Relaxed point defects in AlInP2 (I-42d)

Each is one defect in a periodic cell, named by the atoms that it adds and removes. Nearby atoms may have rearranged, and its site needn't be the most stable one. Unless it was free, the lattice is the bulk crystal's, which may come from another functional.

Ca in place of one In atom (Al12CaIn11P24, charge -1), relaxed in r2SCAN:
48
Lattice="2.8452 -8.5356 -5.6641 2.8452 8.5356 -5.6641 8.5356 -2.8452 5.6641" pbc="T T T"
Al 5.723 -2.883 -8.52
P 7.213 -1.698 -7.188
P 4.176 1.671 -7.182
P 4.265 -4.106 -7.079
In 5.686 -5.694 -5.663
Al 8.544 -2.874 -5.695
Ca 5.69 -0.019 -5.67
In 11.344 -0.017 -5.664
In 5.696 5.68 -5.659
Al 14.201 -2.852 -5.634
P 7.265 -4.272 -4.25
P 9.763 -1.429 -4.264
P 4.127 4.23 -4.266
P 4.103 -7.107 -4.242
P 12.951 -4.281 -4.223
P 7.382 1.508 -4.161
P 3.988 -1.521 -4.147
Al 2.813 -5.664 -2.85
In 11.359 -2.822 -2.85
In 5.697 -8.554 -2.847
Al 8.53 -5.69 -2.831
In 5.669 -2.854 -2.82
Al 2.818 -0.031 -2.801
Al 8.563 0.03 -2.818
In 5.724 2.848 -2.822
In 11.38 2.843 -2.825
P 9.954 -10.114 -1.406
P 7.102 -6.954 -1.423
P 4.272 -4.442 -1.403
P 9.957 -4.415 -1.427
P 1.392 -1.268 -1.373
P 7.126 -1.262 -1.428
P 4.269 1.265 -1.416
P 9.965 1.282 -1.383
P 7.151 4.412 -1.401
Al 5.717 -5.673 0.03
Al 11.348 -5.701 0.008
In 8.563 -2.817 -0.002
Al 5.703 -0.003 -0.014
Al 11.385 -0.002 -0.022
In 8.546 2.842 0.01
P 10.073 -7.122 1.384
P 6.998 -4.233 1.41
P 4.447 -1.426 1.399
P 10.129 -1.415 1.431
P 6.956 1.422 1.421
Al 5.703 -2.848 2.829
In 8.537 0 2.842

Ca in place of one In atom (Al12CaIn11P24, charge +1), loosely relaxed in r2SCAN:
48
Lattice="2.8452 -8.5356 -5.6641 2.8452 8.5356 -5.6641 8.5356 -2.8452 5.6641" pbc="T T T"
Al 5.767 -2.898 -8.535
P 7.41 -1.815 -7.303
P 4.191 -4.024 -7.134
P 4.116 0.62 -6.15
In 5.633 -5.628 -5.781
Al 8.728 -2.933 -5.723
Al 14.157 -2.821 -5.688
In 11.315 -0.001 -5.681
In 5.612 5.732 -5.616
Al 2.908 2.6 -5.478
Ca 6.431 -0.607 -5.13
P 3.7 -1.033 -4.597
P 7.159 -4.158 -4.355
P 4.129 -7.13 -4.294
P 4.162 4.169 -4.252
P 13.025 -4.27 -4.214
P 9.87 -1.446 -4.176
P 7.512 1.614 -4.113
Al 3.153 -5.391 -3.181
In 5.735 -8.544 -2.874
Al 8.389 -5.64 -2.943
In 5.62 -2.754 -2.843
Al 2.625 0.144 -2.832
Al 8.699 0.108 -2.793
In 5.773 2.86 -2.798
In 11.432 -2.954 -2.694
P 7.08 -6.935 -1.461
P 9.752 -4.413 -1.516
P 7.079 -1.137 -1.525
P 4.204 1.312 -1.486
P 9.896 -10.077 -1.412
P 4.235 -4.345 -1.422
P 1.378 -1.245 -1.4
P 7.295 4.321 -1.391
P 10.206 1.142 -1.337
Al 11.207 -5.628 -0.157
In 8.474 -2.761 -0.06
Al 5.629 0.051 -0.071
Al 5.758 -5.628 -0.012
In 8.702 2.746 0.022
P 4.452 -1.417 1.347
P 6.865 1.517 1.327
P 10.068 -7.053 1.355
P 6.999 -4.2 1.385
P 9.844 -1.303 1.496
In 8.513 -5.654 2.843
Al 5.692 -2.834 2.801
In 8.329 0.144 2.868

Ca in place of one In atom (Al12CaIn11P24, charge +3), loosely relaxed in r2SCAN:
48
Lattice="2.8452 -8.5356 -5.6641 2.8452 8.5356 -5.6641 8.5356 -2.8452 5.6641" pbc="T T T"
Al 5.783 -3.04 -8.568
P 7.825 -2.231 -7.451
P 4.216 -4.042 -7.086
P 4.089 0.677 -6.201
Ca 6.584 -0.352 -5.832
In 5.631 -5.656 -5.717
In 11.353 0.004 -5.626
Al 2.813 2.606 -5.542
Al 8.709 -2.967 -5.312
P 3.869 -0.988 -4.611
P 4.123 4.155 -4.396
P 4.107 -7.18 -4.219
P 7.104 -4.221 -4.203
P 13.05 -4.25 -4.151
P 9.923 -1.404 -4.071
P 7.401 1.563 -4.134
Al 3.176 -5.384 -3.126
In 5.87 -8.567 -2.975
In 5.63 -2.554 -2.941
In 5.612 2.77 -2.922
Al 8.357 -5.665 -2.802
Al 2.672 0.132 -2.847
Al 8.603 0.099 -2.785
In 11.381 -2.986 -2.641
P 6.659 4.81 -1.719
P 4.319 -4.27 -1.47
P 7.108 -1.144 -1.469
P 4.179 1.319 -1.458
P 9.883 -10.09 -1.376
P 7.03 -6.998 -1.367
P 9.743 -4.435 -1.412
P 1.399 -1.236 -1.416
P 10.15 1.168 -1.39
Al 11.268 -5.599 -0.089
Al 5.672 0.099 -0.111
Al 5.7 -5.604 0.023
In 2.797 -2.822 -0.038
In 8.422 -2.784 0.009
In 8.862 2.521 0.312
P 4.5 -1.403 1.238
P 10.103 -7.048 1.387
P 6.829 1.537 1.386
P 6.948 -4.236 1.461
P 9.851 -1.328 1.509
Al 5.679 -2.741 2.758
In 8.541 -5.645 2.853
In 8.349 0.111 2.908
Al 8.497 -2.836 5.635

Ca in place of one In atom (Al12CaIn11P24, atomic moments summing to 0.5 μB), relaxed in r2SCAN:
48
Lattice="2.8452 -8.5356 -5.6641 2.8452 8.5356 -5.6641 8.5356 -2.8452 5.6641" pbc="T T T"
Al 5.684 -0.008 -11.291
Al 5.725 -2.903 -8.506
P 7.278 -1.741 -7.208
P 4.078 1.763 -7.25
P 4.275 -4.113 -7.066
Ca 5.676 0.016 -5.828
In 5.699 -5.697 -5.656
In 11.359 -0.013 -5.657
Al 8.557 -2.901 -5.647
Al 2.842 -2.843 -5.645
P 9.773 -1.423 -4.262
P 4.15 4.232 -4.256
P 4.113 -7.109 -4.228
P 7.266 -4.282 -4.229
P 12.97 -4.285 -4.213
P 4.041 -1.469 -4.189
P 7.352 1.468 -4.206
Al 2.844 -5.635 -2.853
In 11.339 -2.855 -2.859
In 5.728 -8.545 -2.849
Al 8.535 -5.694 -2.812
In 5.678 -2.831 -2.829
Al 2.839 -0.033 -2.8
Al 8.547 0.022 -2.815
In 5.729 2.816 -2.819
P 9.964 -10.117 -1.387
P 7.111 -6.957 -1.409
P 4.291 -4.43 -1.402
P 9.957 -4.416 -1.408
P 1.411 -1.269 -1.371
P 7.129 -1.262 -1.418
P 4.276 1.258 -1.404
P 9.966 1.287 -1.4
P 7.15 4.392 -1.406
Al 5.722 -5.675 0.045
In 2.863 -2.854 0.008
In 8.556 -2.819 0.008
Al 5.711 -0.002 0.001
Al 11.354 0.017 0.043
In 8.546 2.835 0.038
P 10.081 -7.104 1.386
P 6.998 -4.236 1.424
P 4.46 -1.437 1.405
P 6.961 1.419 1.438
P 10.117 -1.423 1.451
In 8.55 -5.68 2.848
Al 5.712 -2.849 2.851
In 8.536 -0.002 2.863

Ca in place of one In atom (Al12CaIn11P24, charge +2, atomic moments summing to 0.5 μB), loosely relaxed in r2SCAN:
48
Lattice="2.8452 -8.5356 -5.6641 2.8452 8.5356 -5.6641 8.5356 -2.8452 5.6641" pbc="T T T"
Al 5.711 -2.938 -8.575
P 7.475 -1.912 -7.376
P 4.188 -4.037 -7.126
P 4.174 0.629 -6.163
In 5.626 -5.636 -5.77
Al 14.16 -2.823 -5.703
In 11.322 0.006 -5.674
Al 8.732 -2.97 -5.632
In 5.614 5.733 -5.646
Al 2.908 2.601 -5.49
Ca 6.547 -0.56 -5.202
P 3.779 -1.024 -4.605
P 4.107 -7.128 -4.29
P 7.147 -4.174 -4.326
P 4.171 4.169 -4.272
P 13.005 -4.26 -4.229
P 9.859 -1.43 -4.163
P 7.52 1.657 -4.064
Al 3.145 -5.38 -3.175
In 5.738 -8.507 -2.895
Al 8.393 -5.647 -2.918
In 5.614 -2.708 -2.876
Al 2.641 0.124 -2.844
Al 8.686 0.103 -2.751
In 5.711 2.841 -2.786
In 11.427 -2.956 -2.686
P 9.76 -4.412 -1.495
P 7.068 -1.141 -1.51
P 4.185 1.298 -1.469
P 9.891 -10.075 -1.411
P 7.067 -6.937 -1.44
P 4.247 -4.319 -1.442
P 1.377 -1.246 -1.412
P 7.245 4.334 -1.418
P 10.2 1.156 -1.331
Al 11.227 -5.616 -0.142
In 8.462 -2.766 -0.056
Al 5.621 0.053 -0.06
Al 5.738 -5.604 -0.025
In 8.671 2.745 0.03
P 6.856 1.51 1.339
P 10.067 -7.044 1.353
P 6.988 -4.203 1.396
P 4.436 -1.425 1.354
P 9.861 -1.325 1.486
In 8.512 -5.656 2.841
Al 5.685 -2.826 2.805
In 8.34 0.125 2.856
